Relaxed surfaces of CrMg3Ga12As16 (I-43m)

Miller indices refer to the conventional cell with roughly a = 11.4 Å. A slab's termination, or an adsorbate's site, needn't be the most stable one. Unless it was free, the lattice is the bulk crystal's, which may come from another functional.

A (100) slab (32 As, 2 Cr, 24 Ga and 6 Mg atoms, net moment 2 μB), relaxed in r2SCAN+rVV10 with the first 32 atoms held:
64
Lattice="11.4032 0 0 0 11.4032 0 0 0 27.1071" pbc="T T F"
Ga 2.84 0.039 11.384
Ga 0.039 2.84 11.384
Ga 5.741 2.862 11.405
Ga 2.862 5.741 11.405
Ga 8.542 5.662 11.405
Ga 5.662 8.542 11.405
Ga 11.364 8.563 11.384
Ga 8.563 11.364 11.384
As 7.187 1.439 12.76
As 1.486 1.486 12.806
As 9.964 4.216 12.76
As 1.439 7.187 12.76
As 9.918 9.918 12.806
As 4.216 9.964 12.76
As 4.318 4.318 12.862
As 7.085 7.085 12.862
Mg 0 0 14.245
Mg 5.702 0 14.245
Ga 8.542 2.862 14.206
Mg 0 5.702 14.245
Cr 5.702 5.702 14.245
Ga 2.862 8.542 14.206
Ga 2.862 2.862 14.285
Ga 8.542 8.542 14.285
As 7.085 4.318 15.629
As 4.318 7.085 15.629
As 4.216 1.439 15.731
As 9.918 1.486 15.685
As 1.439 4.216 15.731
As 9.964 7.187 15.731
As 1.486 9.918 15.685
As 7.187 9.964 15.731
As 1.256 1.256 7.084
As 10.147 10.147 7.084
Cr 0 0 8.607
Mg 5.702 0 8.714
Mg 0 5.702 8.714
Ga 2.357 2.357 8.847
Ga 9.047 9.047 8.847
As 10.022 1.381 9.943
As 1.381 10.022 9.943
As 4.252 1.503 9.991
As 1.503 4.252 9.991
As 6.601 4.803 9.994
As 4.803 6.601 9.994
As 9.9 7.151 9.991
As 7.151 9.9 9.991
Ga 8.118 0.401 16.868
Ga 11.002 3.285 16.868
Ga 0.401 8.118 16.868
Ga 3.285 11.002 16.868
Ga 5.523 2.946 17.149
Ga 2.946 5.523 17.149
Ga 8.458 5.88 17.149
Ga 5.88 8.458 17.149
As 6.838 1.321 18.703
Ga 8.467 2.936 18.696
As 3.983 3.983 18.727
As 10.083 4.565 18.703
As 1.321 6.838 18.703
As 7.42 7.42 18.727
Ga 2.936 8.467 18.696
As 4.565 10.083 18.703
Mg 5.702 5.702 19.101

A (100) slab (32 As, 2 Cr, 24 Ga and 6 Mg atoms, net moment 2 μB), relaxed in r2SCAN+rVV10 with the first 24 atoms held:
64
Lattice="11.4032 0 0 0 11.4032 0 0 0 25.7232" pbc="T T F"
Ga 5.662 2.862 11.439
Ga 2.862 5.662 11.439
Ga 8.542 5.741 11.439
Ga 5.741 8.542 11.439
Ga 8.563 0.039 11.461
Ga 11.364 2.84 11.461
Ga 0.039 8.563 11.461
Ga 2.84 11.364 11.461
As 7.141 1.486 12.815
As 9.918 4.262 12.815
As 1.486 7.141 12.815
As 4.262 9.918 12.815
As 1.384 1.384 12.917
As 4.216 4.216 12.862
As 7.187 7.187 12.862
As 10.019 10.019 12.917
Cr 0 0 14.301
Mg 5.702 0 14.301
Ga 2.84 2.84 14.34
Ga 8.563 2.84 14.262
Mg 0 5.702 14.301
Mg 5.702 5.702 14.301
Ga 2.84 8.563 14.262
Ga 8.563 8.563 14.34
As 9.656 9.656 6.765
As 4.437 4.437 7.219
As 6.962 6.962 7.555
Mg 6.165 0.452 8.647
Mg 0.452 6.165 8.647
Ga 8.611 8.611 8.645
Mg 10.921 10.921 8.571
Cr 5.65 5.65 8.708
Ga 7.999 2.299 9.006
Ga 3.338 3.338 9.031
Ga 2.299 7.999 9.006
As 4.238 1.369 10.023
As 10.034 1.437 9.996
As 1.369 4.238 10.023
As 7.104 4.33 10.03
As 4.33 7.104 10.03
As 9.971 7.143 10.036
As 1.437 10.034 9.996
As 7.143 9.971 10.036
As 10.077 1.412 15.642
As 1.412 10.077 15.642
As 7.171 4.263 15.693
As 4.263 7.171 15.693
As 4.222 1.425 15.931
As 1.425 4.222 15.931
As 9.896 7.146 15.96
As 7.146 9.896 15.96
Ga 8.309 0.357 16.918
Ga 6.125 2.512 16.94
Ga 2.512 6.125 16.94
Ga 0.357 8.309 16.918
Ga 8.971 5.131 17.002
Ga 5.131 8.971 17.002
Ga 2.692 0.011 17.341
Ga 0.011 2.692 17.341
As 7.72 1.876 18.713
As 1.876 7.72 18.713
As 1.399 1.399 18.833
As 9.538 3.611 18.767
As 3.611 9.538 18.767
